Relaxed structures from a DFT study of cyclo[C(CH3)CH2CH2CH2CHCH] adsorbed on Mo(110)

They can include metastable forms and reference structures, such as a clean host or a free molecule. Learned potentials proposed many of the starting structures, and made any amorphous part.

A slab (C7H11Mo64), relaxed in rev-vdW-DF2 with the first 32 atoms held:
82
Lattice="10.9074 0 0 -3.6358 10.2836 0 0 0 25" pbc="T T F"
Mo 0 0 6
Mo 2.727 0 6
Mo 5.454 0 6
Mo 8.181 0 6
Mo -0.909 2.571 6
Mo 1.818 2.571 6
Mo 4.545 2.571 6
Mo 7.272 2.571 6
Mo -1.818 5.142 6
Mo 0.909 5.142 6
Mo 3.636 5.142 6
Mo 6.363 5.142 6
Mo -2.727 7.713 6
Mo 0 7.713 6
Mo 2.727 7.713 6
Mo 5.454 7.713 6
Mo 0.909 1.285 8.226
Mo 3.636 1.285 8.226
Mo 6.363 1.285 8.226
Mo 9.089 1.285 8.226
Mo 0 3.856 8.226
Mo 2.727 3.856 8.226
Mo 5.454 3.856 8.226
Mo 8.181 3.856 8.226
Mo -0.909 6.427 8.226
Mo 1.818 6.427 8.226
Mo 4.545 6.427 8.226
Mo 7.272 6.427 8.226
Mo -1.818 8.998 8.226
Mo 0.909 8.998 8.226
Mo 3.636 8.998 8.226
Mo 6.363 8.998 8.226
Mo -2.728 7.717 10.45
Mo 0.006 7.705 10.448
Mo 5.454 7.738 10.448
Mo 0.004 0.002 10.476
Mo 2.726 0.004 10.455
Mo 1.82 2.563 10.473
Mo 4.542 2.571 10.463
Mo 7.27 2.57 10.457
Mo 9.997 2.57 10.472
Mo 0.914 5.138 10.464
Mo 3.62 5.136 10.454
Mo 9.088 5.14 10.451
Mo 6.348 5.154 10.47
Mo 2.746 7.708 10.48
Mo 1.831 10.279 10.465
Mo 4.546 10.281 10.471
Mo 0.88 9.018 12.548
Mo 0.928 1.295 12.616
Mo 3.639 1.298 12.615
Mo 6.371 1.297 12.59
Mo 9.081 1.3 12.601
Mo -0.023 3.839 12.589
Mo 5.505 3.83 12.596
Mo 8.194 3.845 12.617
Mo 2.772 3.854 12.641
Mo -0.942 6.422 12.573
Mo 7.311 6.395 12.581
Mo -1.791 9.003 12.596
Mo 6.397 9.005 12.609
Mo 1.809 6.396 12.661
Mo 4.576 6.433 12.701
Mo 3.643 8.937 12.714
H 1.051 6.918 14.388
H 2.717 9.179 14.446
C 3.022 5.72 14.566
H 2.982 4.638 14.845
C 4.373 6.282 14.832
C 4.524 7.746 14.783
H 6.203 9.205 14.911
C 1.854 6.497 15.149
H 6.648 7.488 15.227
C 3.333 8.571 15.242
C 5.85 8.236 15.347
H 5.082 5.698 15.427
H 1.207 5.827 15.735
H 3.68 9.392 15.889
C 2.275 7.726 15.955
H 1.391 8.341 16.195
H 5.76 8.457 16.428
H 2.711 7.378 16.908

A slab (C7H11Mo64), relaxed in rev-vdW-DF2 with the first 32 atoms held:
82
Lattice="10.9074 0 0 -3.6358 10.2836 0 0 0 25" pbc="T T F"
Mo 0 0 6
Mo 2.727 0 6
Mo 5.454 0 6
Mo 8.181 0 6
Mo -0.909 2.571 6
Mo 1.818 2.571 6
Mo 4.545 2.571 6
Mo 7.272 2.571 6
Mo -1.818 5.142 6
Mo 0.909 5.142 6
Mo 3.636 5.142 6
Mo 6.363 5.142 6
Mo -2.727 7.713 6
Mo 0 7.713 6
Mo 2.727 7.713 6
Mo 5.454 7.713 6
Mo 0.909 1.285 8.226
Mo 3.636 1.285 8.226
Mo 6.363 1.285 8.226
Mo 9.089 1.285 8.226
Mo 0 3.856 8.226
Mo 2.727 3.856 8.226
Mo 5.454 3.856 8.226
Mo 8.181 3.856 8.226
Mo -0.909 6.427 8.226
Mo 1.818 6.427 8.226
Mo 4.545 6.427 8.226
Mo 7.272 6.427 8.226
Mo -1.818 8.998 8.226
Mo 0.909 8.998 8.226
Mo 3.636 8.998 8.226
Mo 6.363 8.998 8.226
Mo 7.269 2.567 10.45
Mo 3.625 5.123 10.446
Mo 0.008 0.013 10.467
Mo 2.734 -0.001 10.465
Mo 8.174 0.004 10.457
Mo 1.814 2.57 10.476
Mo 4.552 2.558 10.459
Mo 9.995 2.576 10.464
Mo 0.899 5.15 10.454
Mo 6.344 5.151 10.479
Mo 9.079 5.151 10.462
Mo -2.72 7.713 10.46
Mo 0.003 7.711 10.454
Mo 2.742 7.711 10.485
Mo 5.46 7.723 10.454
Mo 1.83 10.277 10.466
Mo 0.921 1.296 12.6
Mo 3.645 1.276 12.597
Mo 6.378 1.26 12.612
Mo 9.069 1.321 12.592
Mo 8.184 3.847 12.601
Mo -0.009 3.857 12.604
Mo 2.695 3.858 12.569
Mo 5.486 3.853 12.612
Mo -0.92 6.427 12.614
Mo 1.766 6.448 12.602
Mo 7.294 6.394 12.649
Mo -1.789 8.989 12.598
Mo 0.897 9.007 12.61
Mo 6.373 9.037 12.563
Mo 4.576 6.471 12.72
Mo 3.62 8.973 12.652
C 4.859 5.116 14.572
C 5.598 6.385 14.618
H 5.582 4.246 14.676
H 6.627 8.93 14.674
H 2.156 6.303 14.787
H 6.702 6.363 14.847
C 4.821 7.608 14.873
H 3.039 4.082 15.203
C 5.69 8.784 15.288
H 5.148 9.737 15.351
C 3.678 4.933 15.522
C 2.827 6.189 15.68
H 2.995 8.341 15.8
C 3.652 7.455 15.851
H 6.133 8.578 16.286
H 4.076 4.646 16.516
H 2.123 6.071 16.52
H 4.085 7.45 16.875

A slab (C7H11Mo64), relaxed in rev-vdW-DF2 with the first 32 atoms held:
82
Lattice="10.9074 0 0 -3.6358 10.2836 0 0 0 25" pbc="T T F"
Mo 0 0 6
Mo 2.727 0 6
Mo 5.454 0 6
Mo 8.181 0 6
Mo -0.909 2.571 6
Mo 1.818 2.571 6
Mo 4.545 2.571 6
Mo 7.272 2.571 6
Mo -1.818 5.142 6
Mo 0.909 5.142 6
Mo 3.636 5.142 6
Mo 6.363 5.142 6
Mo -2.727 7.713 6
Mo 0 7.713 6
Mo 2.727 7.713 6
Mo 5.454 7.713 6
Mo 0.909 1.285 8.226
Mo 3.636 1.285 8.226
Mo 6.363 1.285 8.226
Mo 9.089 1.285 8.226
Mo 0 3.856 8.226
Mo 2.727 3.856 8.226
Mo 5.454 3.856 8.226
Mo 8.181 3.856 8.226
Mo -0.909 6.427 8.226
Mo 1.818 6.427 8.226
Mo 4.545 6.427 8.226
Mo 7.272 6.427 8.226
Mo -1.818 8.998 8.226
Mo 0.909 8.998 8.226
Mo 3.636 8.998 8.226
Mo 6.363 8.998 8.226
Mo 10.904 0.001 10.447
Mo 7.284 2.588 10.437
Mo 5.439 0.001 10.474
Mo 8.17 0.01 10.464
Mo -0.904 2.567 10.464
Mo 1.84 2.556 10.477
Mo 4.552 2.579 10.456
Mo -1.816 5.146 10.47
Mo 0.912 5.136 10.466
Mo 3.634 5.143 10.45
Mo 6.357 5.144 10.466
Mo -0.005 7.703 10.456
Mo 2.714 7.723 10.475
Mo 5.441 7.718 10.46
Mo 8.174 7.715 10.463
Mo -0.898 10.279 10.469
Mo 0.889 1.276 12.582
Mo 6.371 1.281 12.636
Mo 9.123 1.289 12.593
Mo 2.744 3.837 12.589
Mo -0.002 3.868 12.613
Mo 5.441 3.888 12.579
Mo 8.189 3.863 12.585
Mo -0.92 6.401 12.598
Mo 1.818 6.388 12.575
Mo 4.534 6.425 12.602
Mo 7.266 6.427 12.61
Mo -1.875 8.985 12.576
Mo 3.676 8.985 12.628
Mo 6.365 8.999 12.599
Mo 3.69 1.246 12.749
Mo 0.841 8.992 12.686
H 1.378 8.242 14.41
C 5.2 1.149 14.742
H 3.802 8.949 14.705
C 4.156 0.106 14.781
C 6.627 0.795 14.808
H 7.231 1.621 15.203
H 4.924 2.116 15.176
C 0.998 9.008 15.213
H 2.515 1.499 15.257
C 3.379 9.737 15.414
H -1.545 10.063 15.435
C 2.904 0.511 15.562
H 0.162 8.459 15.668
C 2.214 9.078 16.14
H 4.242 9.878 16.084
H 2.486 8.066 16.481
H 3.15 0.585 16.64
H 1.947 9.675 17.03

A slab (C7H11Mo64), relaxed in rev-vdW-DF2 with the first 32 atoms held:
82
Lattice="10.9074 0 0 -3.6358 10.2836 0 0 0 25" pbc="T T F"
Mo 0 0 6
Mo 2.727 0 6
Mo 5.454 0 6
Mo 8.181 0 6
Mo -0.909 2.571 6
Mo 1.818 2.571 6
Mo 4.545 2.571 6
Mo 7.272 2.571 6
Mo -1.818 5.142 6
Mo 0.909 5.142 6
Mo 3.636 5.142 6
Mo 6.363 5.142 6
Mo -2.727 7.713 6
Mo 0 7.713 6
Mo 2.727 7.713 6
Mo 5.454 7.713 6
Mo 0.909 1.285 8.226
Mo 3.636 1.285 8.226
Mo 6.363 1.285 8.226
Mo 9.089 1.285 8.226
Mo 0 3.856 8.226
Mo 2.727 3.856 8.226
Mo 5.454 3.856 8.226
Mo 8.181 3.856 8.226
Mo -0.909 6.427 8.226
Mo 1.818 6.427 8.226
Mo 4.545 6.427 8.226
Mo 7.272 6.427 8.226
Mo -1.818 8.998 8.226
Mo 0.909 8.998 8.226
Mo 3.636 8.998 8.226
Mo 6.363 8.998 8.226
Mo 0.012 0.002 10.455
Mo 5.455 0 10.452
Mo 1.817 2.575 10.473
Mo 4.546 2.571 10.471
Mo 7.273 2.567 10.458
Mo 9.996 2.567 10.457
Mo 0.909 5.141 10.457
Mo 3.628 5.133 10.455
Mo 9.081 5.144 10.457
Mo 6.357 5.152 10.481
Mo 0.001 7.717 10.455
Mo 2.738 7.705 10.465
Mo 5.453 7.7 10.458
Mo 8.176 7.722 10.464
Mo -0.909 10.28 10.472
Mo 4.555 10.274 10.47
Mo 0.895 1.321 12.581
Mo 3.645 1.292 12.598
Mo 6.367 1.282 12.61
Mo 9.084 1.292 12.599
Mo 5.453 3.841 12.589
Mo 8.19 3.831 12.594
Mo -0.002 3.863 12.612
Mo 2.73 3.855 12.606
Mo -0.878 6.408 12.582
Mo 1.788 6.417 12.597
Mo -1.799 9.001 12.634
Mo 0.927 8.99 12.598
Mo 3.559 9.019 12.621
Mo 4.515 6.436 12.671
Mo 7.33 6.397 12.66
Mo 6.378 8.97 12.662
H 4.601 5.792 14.511
C 4.754 8.13 14.512
H 7.351 5.878 14.58
C 7.236 8.209 14.811
H 3.839 8.743 14.759
H -1.503 8.757 14.78
C 5.971 8.908 14.81
C 4.67 6.752 15.173
C 7.194 6.761 15.304
C -2.476 8.988 15.315
H 5.874 9.884 15.295
H -2.644 10.073 15.291
H 3.729 6.671 15.738
C 5.891 6.465 16.049
H 8.061 6.591 15.963
H 5.874 5.416 16.387
H -2.217 8.699 16.351
H 5.847 7.11 16.943

A slab (C7H11Mo64), relaxed in rev-vdW-DF2 with the first 32 atoms held:
82
Lattice="10.9074 0 0 -3.6358 10.2836 0 0 0 25" pbc="T T F"
Mo 0 0 6
Mo 2.727 0 6
Mo 5.454 0 6
Mo 8.181 0 6
Mo -0.909 2.571 6
Mo 1.818 2.571 6
Mo 4.545 2.571 6
Mo 7.272 2.571 6
Mo -1.818 5.142 6
Mo 0.909 5.142 6
Mo 3.636 5.142 6
Mo 6.363 5.142 6
Mo -2.727 7.713 6
Mo 0 7.713 6
Mo 2.727 7.713 6
Mo 5.454 7.713 6
Mo 0.909 1.285 8.226
Mo 3.636 1.285 8.226
Mo 6.363 1.285 8.226
Mo 9.089 1.285 8.226
Mo 0 3.856 8.226
Mo 2.727 3.856 8.226
Mo 5.454 3.856 8.226
Mo 8.181 3.856 8.226
Mo -0.909 6.427 8.226
Mo 1.818 6.427 8.226
Mo 4.545 6.427 8.226
Mo 7.272 6.427 8.226
Mo -1.818 8.998 8.226
Mo 0.909 8.998 8.226
Mo 3.636 8.998 8.226
Mo 6.363 8.998 8.226
Mo 6.353 5.132 10.44
Mo -2.72 7.738 10.448
Mo -0.002 0.006 10.464
Mo 2.733 -0.001 10.474
Mo 8.192 0 10.462
Mo 1.816 2.567 10.467
Mo 4.533 2.557 10.458
Mo 7.273 2.576 10.458
Mo 9.992 2.577 10.463
Mo 0.906 5.142 10.457
Mo 3.629 5.139 10.466
Mo 9.072 5.148 10.478
Mo 0.005 7.707 10.455
Mo 2.731 7.706 10.458
Mo 5.475 7.705 10.484
Mo 1.821 10.282 10.457
Mo 0.912 1.295 12.601
Mo 3.635 1.287 12.605
Mo 6.379 1.269 12.605
Mo 9.069 1.322 12.582
Mo 0.011 3.842 12.597
Mo 5.474 3.824 12.59
Mo 2.722 3.865 12.607
Mo 8.181 3.882 12.635
Mo -0.874 6.41 12.596
Mo 1.815 6.425 12.617
Mo 4.481 6.46 12.627
Mo -1.786 9.006 12.573
Mo 0.913 8.996 12.61
Mo 3.595 9.009 12.575
Mo 7.224 6.424 12.702
Mo 6.394 8.959 12.691
H 5.437 9.261 14.427
C 6.794 4.919 14.515
C 6.073 6.228 14.517
H 6.019 4.097 14.638
H -1.452 5.955 14.845
H 4.964 6.212 14.753
C 6.831 7.441 14.835
C 6.046 8.678 15.22
H 8.454 3.827 15.441
C 7.849 4.737 15.616
C 8.767 5.953 15.725
H -2.189 8.118 15.674
H 6.688 9.422 15.708
C 8.015 7.277 15.797
H 5.21 8.418 15.897
H 7.33 4.581 16.583
H -1.481 5.854 16.602
H 7.593 7.37 16.821
